Relaxed surfaces of SbRu3 (P63/mmc)

Miller indices refer to the conventional cell with roughly a = 5.6 Å, c = 4.5 Å. A slab's termination, or an adsorbate's site, needn't be the most stable one. Unless it was free, the lattice is the bulk crystal's, which may come from another functional.

A (10-10) slab (12 Ru and 4 Sb atoms), relaxed in RPBE:
16
Lattice="4.4707 0 0 0 5.6903 0 0 0 22.6333" pbc="T T F"
Sb 1.106 3.095 6.988
Ru 1.106 0.236 7.542
Ru 3.342 4.841 7.896
Ru 3.342 2.03 8.1
Ru 1.106 3.953 9.547
Ru 1.106 1.199 9.734
Ru 3.342 5.69 10.186
Sb 3.342 2.918 10.599
Sb 1.106 5.578 12.048
Ru 1.106 2.807 12.461
Ru 3.342 1.608 12.913
Ru 3.342 4.543 13.1
Ru 1.106 0.776 14.547
Ru 1.106 3.656 14.751
Ru 3.342 2.57 15.105
Sb 3.342 5.402 15.66

A (10-10) slab with CO added as an adsorbate (1 C, 1 O, 24 Ru and 8 Sb atoms), relaxed in RPBE with the first 16 atoms held:
34
Lattice="4.4707 5.6903 0 -4.4707 5.6903 0 0 0 22.6333" pbc="T T F"
Sb 1.106 3.095 5.737
Sb 1.106 8.785 5.737
Ru -3.364 5.927 6.292
Ru 1.106 5.927 6.292
Ru -1.129 4.841 6.645
Ru 3.342 4.841 6.645
Ru -1.129 2.03 6.85
Ru -1.129 7.721 6.85
Ru 1.106 3.953 8.297
Ru 1.106 9.643 8.297
Ru -3.364 6.889 8.485
Ru 1.106 6.889 8.485
Ru -1.129 5.689 8.936
Ru 3.342 5.689 8.936
Sb -1.129 2.918 9.349
Sb -1.129 8.609 9.349
Sb -3.364 5.626 10.822
Sb 1.106 5.567 10.782
Ru 1.106 2.834 11.162
Ru 1.107 8.532 11.186
Ru -1.138 1.609 11.672
Ru -1.119 7.3 11.673
Ru -1.117 4.547 11.878
Ru 3.329 4.547 11.878
Ru 1.107 6.464 13.264
Ru 1.107 3.716 13.53
Ru -3.363 6.45 13.479
Ru 1.107 9.363 13.482
Ru -1.22 2.549 13.871
Ru -1.038 8.239 13.873
Sb -1.065 5.358 14.441
Sb 3.28 5.36 14.44
C 1.115 2.217 14.924
O 1.116 2.232 16.133

A (10-10) slab with CO added as an adsorbate (1 C, 1 O, 24 Ru and 8 Sb atoms), relaxed in RPBE with the first 16 atoms held:
34
Lattice="4.4707 5.6903 0 -4.4707 5.6903 0 0 0 22.6333" pbc="T T F"
Sb 1.106 3.095 5.737
Sb 1.106 8.785 5.737
Ru -3.364 5.927 6.292
Ru 1.106 5.927 6.292
Ru -1.129 4.841 6.645
Ru 3.342 4.841 6.645
Ru -1.129 2.03 6.85
Ru -1.129 7.721 6.85
Ru 1.106 3.953 8.297
Ru 1.106 9.643 8.297
Ru -3.364 6.889 8.485
Ru 1.106 6.889 8.485
Ru -1.129 5.689 8.936
Ru 3.342 5.689 8.936
Sb -1.129 2.918 9.349
Sb -1.129 8.609 9.349
Sb -3.376 5.603 10.808
Sb 1.114 5.601 10.806
Ru 1.109 2.826 11.231
Ru 1.098 8.518 11.234
Ru -1.13 7.285 11.622
Ru -1.132 1.613 11.659
Ru -1.13 4.534 11.792
Ru 3.339 4.547 11.844
Ru -3.348 6.545 13.285
Ru 1.085 6.543 13.282
Ru 1.035 3.704 13.501
Ru 1.175 9.396 13.502
Ru -1.132 2.599 13.837
Ru -1.129 8.354 14.044
Sb 3.338 5.447 14.371
Sb -1.131 5.465 14.358
C -1.086 8.26 15.939
O -1.052 8.196 17.103
